Relaxed structures: P42/mnm RuO2(101) on R-3c LaAlO3(0001)

2 cells of RuO2(101) on 2 of LaAlO3(0001), with [10-1] along [2-1-10]; the film is strained by +3.7% and −1.7% in the plane and −1.0% along its normal. The learned potential PET-MAD placed the film on the substrate, for up to three pairs of terminations. DFT then relaxed up to 6 Å on each side of the interface, with the rest of the substrate held and the rest of the film rigid, and the same atoms of each slab alone.

The interface (18 Al, 18 La, 94 O and 20 Ru atoms), relaxed in r2SCAN+rVV10:
150
Lattice="-2.6748 4.6329 0 -8.0244 -4.6329 0 0 0 46.08" pbc="T T F"
O -5.95 2.6 6.756
La -5.327 -2.929 7.017
O -6.594 -0.942 7.18
O -9.304 -0.268 7.319
Al -8.057 -1.295 8.197
Al -5.385 3.041 8.294
O -2.523 -0.035 9.093
O -4.114 2.171 9.15
O -6.782 -2.535 9.155
O -9.333 -2.216 9.18
O -4.148 -2.184 9.217
La -10.658 -0.005 9.174
La -5.385 -0.006 9.26
O -7.773 -0.012 9.429
Al -2.652 1.532 10.148
Al -5.378 -3.07 10.34
O -5.556 -1.486 11.342
O -3.944 0.643 11.332
O -2.798 3.088 11.333
La -8.071 -1.582 11.39
La -2.634 -1.514 11.431
O -9.307 0.681 11.418
O -1.303 0.866 11.372
O -6.605 1.007 11.445
Al -5.362 0.017 12.463
Al 0 0.002 12.454
O -7.874 -3.089 13.552
La -5.35 -3.089 13.552
O -9.437 -0.902 13.552
O -4.087 -0.902 13.552
O -6.762 -0.642 13.552
O -1.413 -0.642 13.552
O -5.199 1.544 13.552
La -2.675 1.544 13.552
Al -8.024 -1.544 14.641
Al -2.675 -1.544 14.641
O -6.612 -2.186 15.73
O -8.175 0 15.73
La -5.35 0 15.73
O -2.825 0 15.73
La 0 0 15.73
O -6.612 2.186 15.73
O -1.262 2.186 15.73
O -3.937 2.447 15.73
Al -5.35 -3.089 16.818
Al -2.675 1.544 16.818
O -6.762 -3.73 17.907
La -8.024 -1.544 17.907
O -5.199 -1.544 17.907
La -2.675 -1.544 17.907
O -6.762 0.642 17.907
O -1.413 0.642 17.907
O -4.087 0.902 17.907
O -2.524 3.089 17.907
Al -5.35 0 18.996
Al 0 0 18.996
O -8.175 -3.089 20.085
La -5.35 -3.089 20.085
O -6.612 -0.902 20.085
O -9.287 -0.642 20.085
O -3.937 -0.642 20.085
O -5.5 1.544 20.085
La -2.675 1.544 20.085
O -3.937 3.73 20.085
Al -8.037 -1.536 21.192
Al -5.338 3.086 21.181
O -7.908 0.028 22.24
La -5.378 -0.027 22.189
O -1.43 2.459 22.245
La -7.989 -4.606 22.281
O -6.74 -2.397 22.298
O -4.088 -2.151 22.297
O -2.491 -0.026 22.285
O -4.111 2.124 22.274
Al -2.628 1.534 23.346
Al -8.02 1.526 23.432
O -6.532 0.844 24.297
O -9.303 0.633 24.438
O -1.174 0.963 24.405
La -5.343 3.058 24.393
O -2.941 3.077 24.385
La -7.956 -1.594 24.54
O -3.847 0.567 24.474
O -5.432 -1.573 24.583
Al -5.347 0.026 25.302
Al -10.522 -0.156 25.495
O -9.298 -1.26 26.381
La -2.706 1.542 26.63
O -1.043 -0.119 26.723
O -5.315 0.82 26.769
O -7.169 -2.232 27.802
O -8.085 0.342 27.945
O -3.308 -0.18 28.089
O -4.137 2.48 28.253
Ru -8.698 -1.29 28.516
Ru -5.566 -2.64 28.685
Ru -1.478 -0.358 28.748
Ru -4.845 0.834 28.759
O -1.568 1.591 29.25
O -10.333 -0.413 29.323
O -5.631 -0.739 29.425
O -6.431 1.879 29.428
O -6.342 -2.869 30.429
O -8.193 -0.88 30.386
O -2.258 -0.562 30.506
O -4.218 1.361 30.529
Ru -9.741 0.115 31.139
Ru -6.432 -1.03 31.175
Ru -2.383 1.302 31.153
Ru -5.746 2.451 31.195
O -8.616 -3.492 31.879
O -4.633 -1.185 31.909
O -6.519 0.812 31.902
O -2.489 3.142 31.881
O -9.1 0.704 32.939
O -3.188 1.013 32.946
O -7.241 -1.301 32.951
O -5.093 3.006 32.969
Ru -7.985 -2.93 33.678
Ru -3.973 -0.613 33.678
Ru -7.316 0.544 33.678
Ru -3.303 2.861 33.678
O -4.734 -2.256 34.414
O -9.518 -1.933 34.414
O -0.722 0.061 34.414
O -5.506 0.383 34.414
O -7.339 -2.354 35.454
O -3.327 -0.038 35.454
O -8.132 0.274 35.452
O -4.12 2.59 35.452
Ru -5.564 -2.536 36.201
Ru -8.866 -1.352 36.202
Ru -1.552 -0.219 36.201
Ru -4.854 0.965 36.202
O -5.622 -0.685 36.909
O -10.439 -0.371 36.908
O -1.61 1.631 36.909
O -6.426 1.945 36.908
O -6.396 -2.841 37.981
O -8.185 -0.787 37.979
O -2.384 -0.524 37.981
O -4.173 1.529 37.979
Ru -6.351 -0.892 38.669
Ru -9.895 0.153 38.67
Ru -2.339 1.425 38.669
Ru -5.883 2.469 38.67
O -4.676 -1.278 39.374
O -6.384 0.823 39.368
O -0.664 1.039 39.374
O -2.372 3.14 39.368

The strained slab of P42/mnm RuO2(101) alone (40 O and 20 Ru atoms), relaxed in r2SCAN+rVV10:
60
Lattice="-2.6748 4.6329 0 -8.0244 -4.6329 0 0 0 25.6" pbc="T T F"
O -7.213 -2.349 7.111
O -3.201 -0.032 7.111
O -8.193 0.174 7.11
O -4.181 2.491 7.111
Ru -5.545 -2.745 7.816
Ru -8.685 -1.469 7.815
Ru -1.533 -0.428 7.816
Ru -4.673 0.848 7.815
O -5.506 -0.784 8.507
O -1.495 1.532 8.506
O -6.389 1.795 8.507
O -2.377 4.11 8.508
O -6.313 -2.907 9.567
O -8.16 -0.885 9.566
O -2.301 -0.59 9.567
O -4.148 1.432 9.567
Ru -6.362 -1.063 10.278
Ru -9.732 0.08 10.279
Ru -2.35 1.254 10.278
Ru -5.72 2.396 10.279
O -8.602 -3.553 11.027
O -4.59 -1.237 11.027
O -6.456 0.774 11.028
O -2.444 3.09 11.027
O -7.199 -1.347 12.064
O -9.068 0.663 12.065
O -3.188 0.97 12.064
O -5.056 2.979 12.065
Ru -7.952 -2.974 12.801
Ru -3.94 -0.657 12.801
Ru -7.283 0.5 12.801
Ru -3.271 2.816 12.801
O -4.702 -2.3 13.536
O -9.486 -1.977 13.536
O -0.69 0.017 13.536
O -5.473 0.339 13.536
O -7.307 -2.398 14.576
O -3.295 -0.082 14.576
O -8.099 0.23 14.574
O -4.087 2.546 14.574
Ru -5.531 -2.58 15.324
Ru -8.833 -1.396 15.324
Ru -1.519 -0.264 15.324
Ru -4.821 0.921 15.324
O -5.589 -0.729 16.031
O -10.406 -0.415 16.03
O -1.577 1.587 16.031
O -6.394 1.901 16.03
O -6.363 -2.885 17.103
O -8.152 -0.831 17.102
O -2.351 -0.569 17.103
O -4.14 1.485 17.102
Ru -6.318 -0.936 17.792
Ru -9.862 0.109 17.793
Ru -2.306 1.381 17.792
Ru -5.85 2.425 17.793
O -4.643 -1.322 18.497
O -6.351 0.779 18.49
O -0.631 0.994 18.497
O -2.339 3.096 18.49
